Relaxed structures: amorphous SiO2/HfO2 with an oxide layer of 50% W and 50% Yb

Each slab has the added oxide between SiO2 below and HfO2 above. Learned potentials melted, quenched and relaxed it. DFT then relaxed only its middle, for up to 12 steps.

A slab (Hf24O114Si24W4Yb4), relaxed in r2SCAN:
170
Lattice="10.5 0 0 0 10.5 0 0 0 30" pbc="T T F"
O 0.84 8.941 5.234
O 9.098 7.178 5.476
O 3.725 9.862 5.497
O 5.346 7.885 5.553
O 8.989 4.465 5.738
O 6.382 10.398 5.687
O 1.665 0.791 5.8
O 8.192 1.866 5.893
O 4.191 5.452 5.929
Si 2.143 9.735 5.938
O 2.261 3.598 5.965
O 6.791 5.821 5.953
Si 9.937 8.491 6.013
Si 5.168 9.394 6.12
O 8.937 9.77 6.102
Si 8.383 5.905 6.223
Si 7.77 0.373 6.401
Si 5.375 6.476 6.351
Si 1.586 2.216 6.563
Si 9.028 3.075 6.59
O 0.037 2.566 6.769
Si 2.922 4.879 6.757
O 1.899 6.135 6.996
O 2.336 8.826 7.299
O 10.449 7.977 7.467
O 5.347 9.317 7.749
O 8.534 5.994 7.848
Si 1.474 7.513 7.775
O 2.355 1.893 7.949
O 5.153 6.781 7.948
O 7.542 0.557 7.997
O 8.458 3.424 8.088
O 3.437 4.273 8.188
Si 5.214 8.133 8.864
Si 2.932 2.97 9.002
Si 8.52 4.809 8.958
O 1.601 7.261 9.335
Si 7.118 10.379 9.431
O 6.516 8.811 9.641
O 4.156 2.41 9.825
O 9.907 4.41 9.838
O 1.697 3.266 9.942
O 4.061 7.863 9.985
O 6.206 0.97 10.165
O 7.751 5.53 10.229
O 8.501 10.382 10.254
Si 2.513 7.828 10.531
Si 0.405 3.57 10.807
O 2.154 9.35 10.899
Si 4.999 1.647 10.971
O 8.798 7.965 10.955
Si 8.393 6.482 11.422
O 10.256 2.231 11.461
Si 8.785 9.48 11.55
O 4.171 0.406 11.583
O 2.046 6.837 11.747
O 5.348 2.688 12.137
O 1.11 4.367 12.077
O 9.816 6.049 12.051
O 10.167 10.104 12.145
Si 2.824 10.224 12.107
Si 0.875 5.925 12.402
O 1.821 0.935 12.521
Si 0.21 1.081 12.532
O 7.359 6.433 12.665
O 7.761 9.501 12.777
O 4.799 5.75 13.268
O 3.178 9.209 13.29
Yb 4.686 3.662 13.777
Si 6.256 6.13 13.801
O 10.225 1.51 14.032
O 0.936 6.239 14.014
O 6.688 4.778 14.678
Yb 7.724 8.94 14.687
O 5.704 10.111 14.718
O 3.596 1.995 14.759
O 6.163 7.444 14.756
Yb 4.21 8.41 14.797
O 0.424 8.877 15.014
O 6.008 2.469 15.196
O 9.05 7.038 15.329
W 0.303 7.144 15.519
W 4.787 0.919 15.591
O 3.802 4.947 15.68
O 8.296 0.08 15.839
Hf 9.43 1.552 15.798
Si 6.851 3.699 15.925
O 2.472 7.616 15.874
O 3.449 10.151 16.035
O 8.368 3.202 16.126
O 1.261 5.638 16.59
Yb 1.521 9.675 16.739
W 3.072 6.024 16.828
O 0.258 0.897 17.204
O 6.055 4.19 17.235
O 5.329 1.005 17.296
O 4.463 7.351 17.275
O 0.298 7.861 17.357
O 3.396 5.352 18.543
O 4.02 2.517 19.022
O 8.995 5.386 18.981
O 6.57 9.511 19.026
O 1.403 9.62 18.971
O 4.045 9.647 19.01
O 9.297 2.707 19.082
Hf 5.352 4.115 19.093
Hf 5.247 7.946 19.063
O 9.402 9.618 19.099
O 6.547 2.443 19.165
O 1.165 2.846 19.184
O 6.151 6.087 19.196
Hf 5.232 0.808 19.336
Hf 10.495 0.875 19.298
Hf 0.068 7.948 19.332
O 0.896 5.908 19.373
W 10.313 4.266 19.682
O 3.745 7.6 20.394
Hf 2.627 5.921 20.546
Hf 7.667 6.057 20.53
O 8.978 7.638 20.526
Hf 7.912 9.514 20.519
Hf 2.715 9.571 20.541
Hf 7.867 2.461 20.611
Hf 2.715 2.583 20.55
O 9.044 0.822 20.76
O 3.832 4.34 20.78
O 1.288 0.797 20.919
O 3.797 0.817 20.853
O 6.617 4.254 20.934
O 6.548 0.736 21.021
O 6.522 7.82 21.005
O 1.3 7.901 20.988
O 1.268 4.275 21.095
O 9.235 4.205 21.152
O 2.44 2.53 22.672
O 7.688 2.541 22.663
O 2.442 6.036 22.67
O 7.692 6.027 22.663
O 2.438 9.532 22.671
O 7.686 9.529 22.663
O 5.162 2.534 22.858
O 10.414 2.534 22.858
O 5.165 6.033 22.856
O 10.417 6.035 22.863
O 5.161 9.534 22.859
O 10.412 9.534 22.857
Hf 6.278 0.784 23.146
Hf 6.285 4.283 23.149
Hf 6.28 7.784 23.146
Hf 1.031 0.784 23.154
Hf 1.034 4.284 23.154
Hf 1.033 7.785 23.156
Hf 8.947 2.533 24.247
Hf 8.946 6.031 24.25
Hf 8.945 9.532 24.247
Hf 3.7 2.532 24.254
Hf 3.702 6.032 24.252
Hf 3.696 9.532 24.255
O 2.405 0.782 24.625
O 7.655 0.785 24.612
O 2.41 4.285 24.624
O 7.658 4.285 24.624
O 2.408 7.785 24.627
O 7.656 7.781 24.615
O 4.848 0.783 24.678
O 10.095 0.783 24.676
O 4.852 4.282 24.676
O 10.099 4.281 24.678
O 4.85 7.782 24.675
O 10.097 7.785 24.679

A slab (Hf24O114Si24W4Yb4), relaxed in r2SCAN:
170
Lattice="10.5 0 0 0 10.5 0 0 0 30" pbc="T T F"
O 9.739 0.756 5.188
O 1.187 9.284 5.318
O 9.006 8.667 5.516
O 8.738 3.546 5.615
O 8.251 6.157 5.599
Si 10.173 9.781 5.774
O 3.973 8.956 5.917
O 6.047 0.08 6.033
O 2.245 6.961 5.975
Si 9.345 2.083 6.099
O 5.645 2.652 6.125
O 3.972 4.904 6.124
O 6.487 8.022 6.186
Si 2.411 8.58 6.189
Si 8.047 7.609 6.313
Si 8.325 4.835 6.537
O 3.032 2.526 6.642
Si 5.438 9.182 6.592
Si 6.451 1.424 6.837
O 0.265 2.458 6.765
Si 4.377 3.445 6.756
Si 2.793 5.747 6.903
O 8.058 1.578 6.959
Si 1.647 2.975 7.397
O 1.712 4.614 7.375
O 6.914 4.845 7.383
O 10.213 9.863 7.395
O 9.506 5.06 7.649
O 2.159 9.079 7.725
O 8.411 7.379 7.922
O 3.34 6.514 8.216
O 5.422 9.258 8.236
O 4.755 3.789 8.316
O 0.404 7.352 8.319
Si 0.667 8.96 8.339
O 5.941 1.275 8.37
Si 9.608 6.411 8.547
O 1.731 2.239 8.826
Si 6.05 4.673 8.764
Si 6.151 10.388 9.159
O 5.53 6.039 9.456
O 7.755 10.192 9.471
O 9.76 1.548 9.601
Si 3.984 6.551 9.699
O 6.944 3.851 9.812
O 0.659 9.368 9.927
Si 0.632 2.306 10.039
O 9.322 5.973 10.063
O 3.933 8.092 10.244
O 0.372 3.895 10.253
Si 8.643 0.687 10.425
O 5.302 10.414 10.516
O 3.181 5.666 10.764
O 7.566 1.635 11.133
Si 9.805 4.788 11.058
Si 4.805 9.04 11.219
Si 7.21 3.214 11.276
O 1.062 1.717 11.486
Si 0.182 9.347 11.479
O 9.47 10.412 11.601
O 8.649 3.882 11.709
O 6.043 8.208 11.812
O 9.886 7.965 11.882
O 5.97 3.307 12.271
O 0.093 5.543 12.288
O 3.953 9.719 12.435
O 7.767 6.18 12.534
Yb 2.253 5.582 12.574
O 1.348 9.326 12.609
O 2.497 3.483 12.792
Si 1.538 2.148 13.003
Yb 4.405 2.24 13.187
W 9.179 6.903 13.212
O 3.13 7.406 13.332
Si 2.793 9.006 13.328
O 2.631 1.129 13.529
Yb 6.211 7.508 13.691
O 0.368 2.333 14.147
O 8.285 8.101 14.187
O 6.321 5.569 14.629
O 9.768 5.86 14.691
O 5.1 0.917 14.792
O 4.268 3.774 14.754
O 3.101 9.514 14.874
O 1.914 5.173 15.003
O 5.556 8.62 15.38
Si 2.96 4.144 15.695
O 0.949 7.766 15.74
W 4.626 10.078 15.838
W 5.782 4.503 15.919
O 6.736 3.073 15.961
Hf 0.378 2.328 16.115
W 0.461 6.167 16.118
O 2.265 2.827 16.306
O 10.16 3.937 16.858
O 3.964 4.795 16.852
O 5.977 0.006 17.259
O 10.429 0.757 17.33
O 3.389 10.263 17.276
O 6.421 5.434 17.408
O 9.707 6.403 17.448
O 1.57 5.557 17.565
Hf 10.387 4.959 18.769
Yb 3.084 4.573 18.867
O 1.3 8.683 18.943
Hf 10.376 10.239 18.946
O 1.224 3.343 18.965
O 5.074 3.38 18.965
O 4.952 8.615 18.985
O 8.423 9.352 19.077
Hf 3.133 9.737 19.106
Hf 6.414 10.124 19.064
O 8.41 4.066 19.196
Hf 6.47 4.872 19.268
O 1.736 0.562 19.749
O 4.609 5.782 19.832
O 4.556 0.487 19.889
O 6.954 1.351 20.006
O 1.694 5.718 20.06
O 9.836 6.572 20.096
O 9.851 1.263 20.174
O 6.964 6.575 20.241
Hf 1.233 2.31 20.581
Hf 5.044 2.273 20.563
Hf 8.441 2.624 20.587
Hf 1.191 7.485 20.576
Hf 5.074 7.504 20.599
Hf 8.451 7.915 20.557
O 3.158 3.152 20.949
O 3.144 8.474 20.952
O 10.186 3.626 21.136
O 6.614 3.651 21.116
O 6.622 8.947 21.071
O 10.181 8.932 21.109
O 1.387 2.372 22.715
O 4.912 2.373 22.717
O 8.4 2.37 22.721
O 1.402 7.623 22.713
O 4.922 7.624 22.71
O 8.412 7.621 22.715
O 1.404 4.898 22.913
O 4.91 4.899 22.914
O 8.406 4.901 22.919
O 1.403 10.15 22.906
O 4.907 10.152 22.904
O 8.406 10.152 22.913
Hf 3.155 3.792 23.197
Hf 6.658 3.786 23.206
Hf 10.152 3.786 23.204
Hf 3.156 9.041 23.19
Hf 6.658 9.037 23.194
Hf 10.154 9.036 23.197
Hf 1.399 1.123 24.298
Hf 4.904 1.122 24.299
Hf 8.402 1.123 24.306
Hf 1.408 6.375 24.299
Hf 4.913 6.377 24.298
Hf 8.41 6.377 24.305
O 3.146 2.422 24.665
O 6.652 2.42 24.683
O 10.146 2.42 24.681
O 3.159 5.235 24.722
O 6.657 5.231 24.73
O 10.161 5.23 24.727
O 3.163 7.675 24.662
O 6.663 7.673 24.674
O 10.159 7.672 24.676
O 3.153 10.482 24.716
O 6.649 10.477 24.721
O 10.155 10.477 24.724

A slab (Hf24O114Si24W4Yb4), relaxed in r2SCAN:
170
Lattice="10.5 0 0 0 10.5 0 0 0 30" pbc="T T F"
O 8.508 2.124 5.399
O 2.84 7.321 5.449
O 8 7.351 5.41
O 0.157 7.94 5.367
O 0.565 1.267 5.553
O 5.884 2.443 5.639
O 5.411 6.386 5.614
O 2.162 9.77 5.563
O 3.276 1.653 5.77
O 7.429 4.682 5.767
O 9.048 9.944 5.765
Si 1.643 8.293 5.946
Si 9.534 1 6.032
Si 9.2 8.319 6.016
Si 7.337 3.072 6.073
Si 6.974 6.236 6.085
Si 1.981 0.748 6.179
Si 3.934 6.487 6.308
O 3.195 5.057 6.533
Si 4.66 1.943 6.588
O 4.979 0.571 7.404
O 1.437 8.235 7.543
O 9.583 1.3 7.635
O 9.196 7.953 7.619
O 7.467 2.858 7.681
O 4.41 3.12 7.678
O 7.012 6.582 7.687
O 4.149 7.168 7.75
O 1.915 0.639 7.824
Si 3.121 4.091 7.821
O 1.792 3.168 7.953
O 7.395 0.229 8.251
Si 8.22 1.629 8.439
Si 8.152 7.243 8.647
Si 5.835 0.018 8.657
O 5.741 8.921 8.814
Si 1.863 1.843 8.916
Si 4.475 8.012 9.064
Si 1.769 8.374 9.113
O 3.334 4.802 9.255
O 3.242 9.042 9.3
O 8.994 6.032 9.46
O 1.847 6.872 9.745
O 0.618 1.72 9.905
O 5.558 0.752 10.037
O 3.115 1.889 9.98
O 8.297 2.025 9.969
O 7.677 7.86 10.109
O 0.875 9.173 10.213
Si 3.11 6.01 10.264
O 4.444 6.954 10.31
Si 8.341 6.531 10.872
O 0.274 4.229 11.205
Yb 9.768 2.357 11.305
O 6.052 3.087 11.26
Si 5.859 1.462 11.441
O 7.206 5.522 11.409
Si 2.955 1.658 11.576
O 2.773 5.436 11.763
Si 1.111 9.603 11.755
O 1.876 0.502 11.939
Si 1.521 4.394 12.118
O 9.319 6.995 12.088
O 4.4 1.336 12.212
Si 6.831 4.153 12.171
O 7.01 0.775 12.316
O 2.481 3.039 12.379
O 10.07 9.546 12.369
O 8.217 3.536 12.825
O 1.931 8.624 12.821
Si 9.446 8.235 13.114
O 10.277 1.599 13.365
O 5.987 4.435 13.546
O 1.198 4.821 13.649
O 8.139 8.47 14.009
Yb 3.729 4.427 14.063
Yb 7.298 10.491 14.177
O 0.033 7.913 14.37
Si 1.533 8.689 14.414
Hf 7.742 3.77 14.802
O 5.173 10.405 14.813
O 4.727 6.333 14.863
O 1.256 10.242 14.86
O 6.789 2.016 15.017
W 0.083 1.242 15.068
O 4.292 2.762 15.121
O 8.991 5.427 15.114
O 9.075 0.258 15.409
Hf 0.451 4.46 15.431
O 1.307 2.595 15.477
O 9.441 2.965 15.537
O 2.386 7.903 15.503
O 2.517 4.963 15.808
W 5.11 1.327 15.873
Yb 9.088 7.329 15.997
W 5.725 6.279 16.315
O 6.538 4.681 16.353
O 6.952 7.562 16.358
O 0.332 6.13 16.776
Hf 2.534 6.526 16.975
O 6.426 0.841 17.139
O 3.763 0.994 17.076
O 0.247 0.941 17.305
O 4.512 6.527 17.645
O 9.101 7.547 18.34
O 1.661 7.844 18.404
O 1.927 5.317 18.598
O 5.327 2.574 18.732
O 8.912 2.225 18.806
O 1.819 2.491 18.755
Hf 0.238 6.446 18.876
Hf 6.948 1.222 18.986
W 0.241 1.281 19.04
O 3.782 9.511 19.041
Hf 3.646 1.103 19.076
O 7.262 9.74 19.248
O 1.784 0.256 19.74
O 9.826 10.322 19.704
O 7.194 4.779 19.827
Hf 8.738 8.626 20.02
O 5.356 0.463 20.093
Hf 2.073 3.957 20.145
O 10.39 4.886 20.058
Hf 2.143 8.789 20.078
Hf 5.432 3.877 20.239
Hf 5.424 8.984 20.216
Hf 8.771 3.696 20.254
O 3.806 4.909 20.255
O 0.19 7.727 20.569
O 0.125 2.41 20.683
O 3.561 2.428 20.7
O 7.155 2.381 20.735
O 7.06 7.729 20.707
O 3.744 7.802 20.761
O 1.899 3.655 22.322
O 5.397 3.662 22.319
O 8.898 3.656 22.317
O 1.9 8.903 22.321
O 5.398 8.911 22.317
O 8.895 8.906 22.318
O 1.897 1.126 22.514
O 5.397 1.134 22.512
O 8.898 1.129 22.514
O 1.897 6.376 22.515
O 5.397 6.384 22.518
O 8.898 6.379 22.508
Hf 0.149 2.243 22.803
Hf 3.647 2.246 22.803
Hf 7.148 2.247 22.8
Hf 0.148 7.492 22.8
Hf 3.646 7.495 22.805
Hf 7.148 7.497 22.801
Hf 1.897 4.906 23.907
Hf 5.397 4.91 23.906
Hf 8.897 4.909 23.901
Hf 1.897 10.157 23.905
Hf 5.397 10.16 23.902
Hf 8.896 10.158 23.903
O 0.147 0.804 24.332
O 3.647 0.806 24.329
O 7.146 0.807 24.327
O 0.147 3.613 24.274
O 3.648 3.614 24.278
O 7.148 3.615 24.274
O 0.144 6.055 24.329
O 3.645 6.056 24.333
O 7.15 6.057 24.328
O 0.146 8.863 24.272
O 3.649 8.864 24.278
O 7.148 8.865 24.276

A slab (Hf24O114Si24W4Yb4), relaxed in r2SCAN:
170
Lattice="10.5 0 0 0 10.5 0 0 0 30" pbc="T T F"
O 2.934 7.616 5.11
O 2.021 5.082 5.263
O 2.283 10.496 5.478
O 10.009 3.853 5.629
O 4.697 5.555 5.668
Si 3.159 6.142 5.794
O 1.854 2.555 5.883
O 7.084 4.106 5.884
Si 2.674 8.983 5.992
Si 1.091 3.98 6.062
O 6.705 0.15 6.242
O 4.266 1.364 6.449
O 9.384 10.019 6.438
Si 2.622 1.268 6.462
Si 8.585 3.684 6.475
Si 6.032 5.204 6.558
O 4.204 9.258 6.569
Si 5.177 0.056 6.849
O 8.49 2.088 6.819
O 6.965 6.523 6.811
O 1.292 8.655 6.823
Si 8.154 0.487 6.97
O 9.471 7.399 7.042
Si 10.236 8.835 7.234
O 2.877 6.383 7.381
O 1.141 4.42 7.628
O 8.774 4.814 7.655
Si 8.352 6.4 7.674
O 2.164 1.002 8.021
O 5.543 4.683 8.032
Si 2.068 5.465 8.444
O 5.476 10.496 8.411
O 8.065 0.122 8.548
O 10.206 9.215 8.815
O 8.119 6.647 9.228
O 3.244 4.761 9.31
O 1.204 6.397 9.422
Si 4.844 4.718 9.479
Si 2.264 1.311 9.604
Si 8.984 9.925 9.674
O 1.596 2.744 9.911
Si 5.046 0.184 9.956
O 3.812 1.222 9.989
O 5.268 3.372 10.224
O 5.332 5.93 10.441
O 8.023 8.874 10.445
O 1.539 0.269 10.62
Si 8.409 7.328 10.645
O 6.242 0.983 10.726
O 4.604 9.374 10.809
O 9.518 0.345 10.889
Si 0.675 6.229 10.946
O 0.254 4.68 11.143
O 9.931 7.22 11.128
Si 6.002 2.464 11.304
Si 1.224 3.398 11.37
Si 0.381 0.66 11.696
O 7.407 3.222 11.737
O 7.541 6.605 11.772
Si 5.983 6.268 11.888
O 1.773 6.654 12.025
O 0.378 2.225 12.117
O 2.528 3.801 12.173
Si 4.51 8.951 12.4
O 5.211 7.502 12.524
O 5.236 2.466 12.76
O 5.857 5.044 12.957
O 2.994 8.689 12.998
O 0.648 10.402 13.116
O 5.266 9.991 13.327
Si 2.26 7.292 13.426
W 7.196 3.53 13.601
Yb 3.86 4.391 13.551
O 7.855 1.878 13.998
O 8.409 4.596 14.158
O 3.211 6.277 14.202
O 2.828 1.039 14.376
O 0.873 7.548 14.366
Si 1.387 0.404 14.488
Yb 4.923 1.108 14.458
O 9.156 9.376 14.851
O 5.914 3.323 15.079
O 3.089 3.503 15.285
O 0.265 1.185 15.444
O 1.569 9.668 15.637
Yb 8.512 0.912 15.692
W 10.445 8.514 15.669
O 6.369 0.487 16.013
O 6.381 5.615 16.578
O 9.514 7.43 16.753
W 2.526 3.722 16.946
Yb 5.602 7.435 16.944
O 8.097 2.537 17.04
O 0.863 3.046 16.995
Hf 6.37 3.763 17.037
O 2.59 5.54 17.208
O 10.35 9.637 17.333
Hf 1.153 0.937 17.398
O 4.48 9.331 17.364
O 3.017 1.863 17.579
O 7.132 8.601 17.644
O 4.43 3.976 17.748
Hf 6.157 10.472 17.892
O 8.174 0.188 18.338
O 5.836 1.915 18.481
Hf 8.99 8.628 18.542
O 7.577 4.399 18.679
O 10.451 1.334 18.933
Hf 8.549 2.129 19.016
O 4.873 7.176 19.015
O 2.215 7.379 18.983
O 2.062 10.43 19.026
O 2.328 3.85 19.093
Hf 3.477 5.637 19.13
O 10.061 6.729 19.092
Hf 3.434 9.007 19.076
O 9.871 3.879 19.335
Hf 4.095 2.564 19.406
O 7.712 7.039 19.59
W 8.744 5.43 19.661
O 5.216 9.801 19.889
O 4.789 4.32 20.142
O 10.419 9.079 20.204
Hf 0.957 3.757 20.644
Hf 0.992 7.337 20.606
Hf 0.7 0.45 20.746
O 7.732 1.586 20.728
Hf 6.162 7.928 20.735
O 2.31 2.081 20.798
O 2.343 5.617 20.841
O 2.854 8.709 21.017
O 7.485 9.413 21.015
O 4.868 1.991 21.157
O 7.766 4.866 21.155
O 10.175 5.572 21.178
O 10.314 2.19 21.331
Hf 6.134 0.47 21.756
O 5.075 6.232 21.865
Hf 5.886 4.11 21.957
O 7.448 7.293 22.272
O 1.887 0.155 22.47
O 5.414 8.846 22.471
O 9.898 0.13 22.593
O 1.522 4.011 22.595
O 1.741 7.27 22.609
Hf 3.098 2.018 22.732
O 6.823 2.622 22.811
Hf 8.737 5.698 22.849
O 9.783 7.488 22.847
Hf 8.704 1.876 22.884
O 4.146 3.837 22.884
Hf 3.041 5.631 22.909
Hf 3.329 9.055 22.918
O 9.392 3.794 23.088
O 4.325 0.479 23.156
O 7.397 0.291 23.252
Hf 8.4 8.998 23.254
O 6.828 5.211 23.629
Hf 5.954 7.075 23.708
O 3.959 7.222 23.97
Hf 0.705 0.228 24.182
Hf 0.529 3.843 24.289
Hf 0.644 7.381 24.308
O 1.917 2.06 24.394
O 1.998 9.106 24.548
O 9.913 1.878 24.576
O 1.91 5.486 24.617
O 9.934 5.669 24.629
O 7.23 8.201 24.659
O 9.971 9.138 24.733

A slab (Hf24O114Si24W4Yb4), relaxed in r2SCAN:
170
Lattice="10.5 0 0 0 10.5 0 0 0 30" pbc="T T F"
O 0.076 7.246 5.177
O 2.615 6.814 5.353
O 7.717 6.801 5.707
O 5.443 2.107 5.844
O 3.907 4.44 5.758
O 1.752 9.341 5.819
O 6.523 4.466 5.895
Si 1.427 7.761 5.929
O 3.986 0.092 6.004
O 5.176 6.732 5.996
Si 9.23 7.217 6.107
Si 3.738 6.014 6.186
O 6.92 10.473 6.19
Si 5.208 3.607 6.321
O 9.103 8.836 6.292
Si 5.449 0.635 6.524
Si 6.545 5.991 6.463
Si 2.524 10.424 6.751
O 1.488 1.186 6.977
Si 8.323 10.082 6.96
O 9.348 0.839 7.162
O 10.342 3.313 7.191
O 9.539 5.99 7.151
O 1.266 7.563 7.546
Si 0.108 1.765 7.671
O 3.376 6.123 7.771
O 5.057 3.62 7.937
Si 10.142 4.735 7.971
O 5.37 0.556 8.143
O 6.45 5.825 8.113
O 2.964 9.984 8.27
O 7.96 9.428 8.387
Si 2.001 6.512 8.542
O 1.083 5.178 8.582
Si 5.653 4.68 9.001
Si 4.172 0.146 9.149
O 0.023 1.912 9.316
O 9.342 4.297 9.328
Si 6.929 9.769 9.665
O 6.66 3.658 9.795
O 5.281 9.494 9.795
O 7.189 0.868 9.945
O 2.147 7.234 9.952
O 4.657 5.338 10.087
O 3.81 1.15 10.328
Si 9.859 3.069 10.293
Si 7.034 2.322 10.636
O 7.606 8.797 10.785
O 8.554 2.627 11.167
O 0.448 3.584 11.377
Si 4.875 5.906 11.602
Si 2.197 7.23 11.567
O 5.87 2.188 11.759
Si 4.381 1.483 11.851
O 6.385 6.292 11.871
O 3.757 7.027 11.951
O 9.696 9.8 11.993
O 1.327 5.976 12.08
O 1.574 8.579 12.184
Si 8.241 9.12 12.224
O 3.335 2.389 12.591
Si 0.655 4.611 12.603
O 4.557 4.647 12.643
O 4.616 0.125 12.725
Si 0.585 9.698 12.832
O 7.185 10.082 12.963
O 1.242 0.591 13.113
O 8.55 7.825 13.213
Yb 7.822 5.829 13.252
O 9.747 4.968 13.366
Si 5.783 10.207 13.774
O 1.46 4.031 13.887
Yb 2.191 2.012 14.246
O 0.05 9.135 14.331
W 4.761 4.3 14.434
O 5.289 8.752 14.376
O 6.608 4.627 14.613
O 5.997 0.745 14.979
O 3.895 5.613 15.096
O 4.015 2.866 15.188
W 9.317 8.148 15.268
O 8.5 6.384 15.378
O 7.885 9.179 15.411
Yb 0.17 4.835 15.535
O 0.545 6.955 15.775
Si 5.038 8.141 15.842
O 0.691 2.721 15.945
O 6 6.812 16.042
O 1.635 0.289 16.05
O 3.486 7.922 16.218
O 9.188 0.887 16.291
Yb 7.083 0.375 16.66
O 8.78 4.381 16.823
W 7.21 5.557 16.786
W 0.348 1.164 16.867
O 5.856 4.341 16.956
O 9.629 8.62 17.012
O 5.644 9.154 17.001
O 1.898 5.171 17.146
Hf 1.959 7.13 17.179
O 7.595 6.836 18.07
O 7.139 2.062 18.341
O 0.45 2.403 18.404
O 0.167 0.001 18.519
O 3.699 2.565 18.565
O 7.477 9.876 18.732
O 3.854 10.47 18.699
Hf 2.166 3.928 18.82
O 3.963 4.967 18.785
O 0.689 7.563 18.84
Hf 5.484 3.522 18.892
Hf 9.025 3.599 18.862
O 7.293 4.646 18.853
O 0.155 4.758 18.894
O 3.487 7.699 18.929
Hf 5.084 9.031 18.934
Hf 9.339 8.961 18.955
Hf 7.286 0.93 20.118
O 5.735 7.449 20.149
Hf 0.436 1.123 20.242
Hf 3.674 1.191 20.186
O 9.028 2.165 20.225
Hf 0.162 6.22 20.207
Hf 7.331 6.231 20.171
Hf 4.015 6.288 20.215
O 8.981 7.458 20.263
O 5.574 2.17 20.375
O 1.98 2.491 20.392
O 2.086 5.335 20.515
O 5.589 10.164 20.64
O 5.612 4.933 20.665
O 8.998 4.926 20.663
O 9.2 10.195 20.659
O 2.021 10.414 20.723
O 0.325 0.929 22.316
O 3.815 0.929 22.315
O 7.321 0.924 22.313
O 0.328 6.176 22.297
O 3.811 6.177 22.298
O 7.321 6.171 22.295
O 0.323 3.647 22.508
O 3.823 3.648 22.509
O 7.322 3.642 22.499
O 0.326 8.901 22.498
O 3.821 8.901 22.499
O 7.323 8.897 22.492
Hf 2.072 4.764 22.787
Hf 5.573 4.758 22.782
Hf 9.073 4.758 22.782
Hf 2.073 10.02 22.796
Hf 5.573 10.014 22.791
Hf 9.074 10.014 22.791
Hf 0.323 2.177 23.903
Hf 3.822 2.178 23.902
Hf 7.323 2.175 23.899
Hf 0.325 7.424 23.883
Hf 3.821 7.426 23.884
Hf 7.323 7.423 23.878
O 5.571 6.13 24.249
O 2.072 0.882 24.278
O 5.573 0.879 24.268
O 9.072 0.877 24.271
O 2.073 3.326 24.322
O 5.576 3.324 24.321
O 9.069 3.322 24.32
O 2.071 6.132 24.262
O 9.074 6.127 24.25
O 2.073 8.574 24.315
O 5.575 8.57 24.31
O 9.072 8.567 24.308
